Relaxed structures from a DFT study of Cu at the coincidence interface of Mo(110) with TiN(001)

They can include metastable forms and reference structures, such as a clean host or a free molecule. Learned potentials proposed many of the starting structures, and made any amorphous part.

A slab (CuMo70N40Ti40), relaxed in r2SCAN with the first 32 atoms held:
151
Lattice="8.1857 0 0 1.819 10.29 0 0 0 33.25" pbc="T T F"
N 4.089 0.005 12.863
N 6.086 2.062 12.922
N 3.911 8.238 12.922
N 8.182 0.005 13.041
Ti 6.168 0.064 13.035
Ti 4.034 2.011 12.991
Ti 6.02 4.098 13.034
Ti 3.977 6.202 13.034
Ti 5.963 8.289 12.991
Ti 3.829 10.236 13.035
N 2.019 2.01 13.082
Ti 8.172 2.113 13.133
N 4.009 4.092 13.115
N 8.086 4.113 13.121
Ti 1.993 4.152 13.093
Ti 8.005 6.148 13.093
N 1.911 6.187 13.121
N 5.988 6.208 13.115
Ti 1.825 8.187 13.133
N 7.979 8.29 13.082
Mo 4.084 3.924 15.32
Mo 5.913 6.376 15.32
Mo 2.296 1.404 15.428
Mo 7.701 8.896 15.428
Mo 7.676 1.217 15.636
Mo 5.024 1.285 15.592
Mo 6.889 3.854 15.612
Mo 3.108 6.446 15.612
Mo 4.973 9.015 15.592
Mo 2.321 9.083 15.636
Mo 1.295 3.851 15.683
Mo 8.702 6.449 15.683
Cu 5.914 10.267 4.02
N 2.032 0.007 6.543
Ti 4.089 0.004 6.455
N 6.146 0.003 6.544
N 4.042 2.078 6.547
N 8.138 2.064 6.512
N 1.953 4.124 6.534
N 6.044 4.122 6.529
N 3.954 6.177 6.528
N 8.045 6.176 6.534
N 1.86 8.236 6.512
N 5.955 8.221 6.55
Ti 8.182 0.005 6.697
Ti 1.999 2.064 6.691
Ti 6.089 2.065 6.673
Ti 3.998 4.128 6.715
Ti 8.091 4.124 6.709
Ti 1.906 6.176 6.709
Ti 6 6.172 6.715
Ti 3.908 8.235 6.672
Ti 7.999 8.236 6.691
Ti 2.064 0.004 8.71
N 4.089 0.005 8.674
Ti 6.114 0.005 8.71
N 8.182 0.005 8.716
Ti 4.043 2.042 8.718
N 1.997 2.063 8.728
N 6.092 2.063 8.696
Ti 8.14 2.059 8.72
Ti 1.955 4.119 8.742
Ti 6.042 4.119 8.736
N 8.091 4.12 8.742
N 1.906 6.18 8.742
Ti 3.955 6.181 8.736
Ti 8.042 6.181 8.742
Ti 1.857 8.241 8.72
N 3.905 8.237 8.696
N 8.001 8.236 8.728
Ti 5.955 8.257 8.718
N 3.998 4.118 8.75
N 5.999 6.182 8.75
Ti 4.089 0.005 10.847
Ti 6.102 2.059 10.841
Ti 3.895 8.241 10.841
N 2.038 0.005 10.874
N 6.14 0.005 10.874
Ti 8.182 0.005 10.862
Ti 1.989 2.055 10.876
N 4.041 2.064 10.874
N 8.141 2.062 10.904
N 1.951 4.12 10.93
Ti 3.994 4.117 10.905
N 6.047 4.125 10.902
Ti 8.098 4.113 10.88
Ti 1.899 6.187 10.88
N 3.951 6.175 10.902
Ti 6.003 6.183 10.905
N 8.047 6.18 10.93
N 1.856 8.238 10.904
N 5.956 8.236 10.874
Ti 8.008 8.245 10.876
Mo 4.089 0.006 17.676
Mo 3.176 2.601 17.727
Mo 5.879 2.58 17.711
Mo 4.998 5.151 17.71
Mo 4.118 7.722 17.711
Mo 6.82 7.701 17.727
Mo 1.367 0.046 17.778
Mo 0.459 2.552 17.788
Mo 2.303 5.144 17.767
Mo 7.693 5.158 17.767
Mo 9.537 7.75 17.788
Mo 8.63 10.256 17.778
Mo 2.294 1.283 19.976
Mo 4.994 1.296 19.978
Mo 7.706 1.291 19.985
Mo 1.356 3.858 19.975
Mo 4.101 3.861 19.971
Mo 6.816 3.867 19.972
Mo 3.18 6.436 19.972
Mo 5.895 6.442 19.971
Mo 8.64 6.445 19.974
Mo 2.29 9.012 19.985
Mo 5.002 9.008 19.977
Mo 7.702 9.021 19.976
Mo 1.355 0.013 22.208
Mo 4.088 0.007 22.249
Mo 6.823 0.002 22.208
Mo 0.461 2.58 22.198
Mo 3.174 2.587 22.209
Mo 5.883 2.558 22.21
Mo 7.718 5.141 22.183
Mo 2.277 5.164 22.182
Mo 4.998 5.152 22.194
Mo 4.113 7.746 22.209
Mo 6.822 7.718 22.209
Mo 9.535 7.725 22.197
Mo 2.282 1.275 24.446
Mo 7.692 1.317 24.427
Mo 1.339 3.869 24.416
Mo 4.105 3.859 24.435
Mo 6.824 3.879 24.381
Mo 3.171 6.428 24.381
Mo 5.891 6.447 24.435
Mo 8.658 6.437 24.416
Mo 2.305 8.989 24.427
Mo 7.715 9.031 24.446
Mo 4.991 1.316 24.47
Mo 5.005 8.99 24.471
Mo 3.044 2.581 26.508
Mo 8.611 2.619 26.513
Mo 1.388 7.689 26.513
Mo 6.954 7.727 26.507
Mo 1.165 0.112 26.575
Mo 2.334 5.092 26.557
Mo 7.665 5.216 26.557
Mo 8.831 10.194 26.575
Mo 5.409 4.021 26.747
Mo 4.59 6.29 26.748
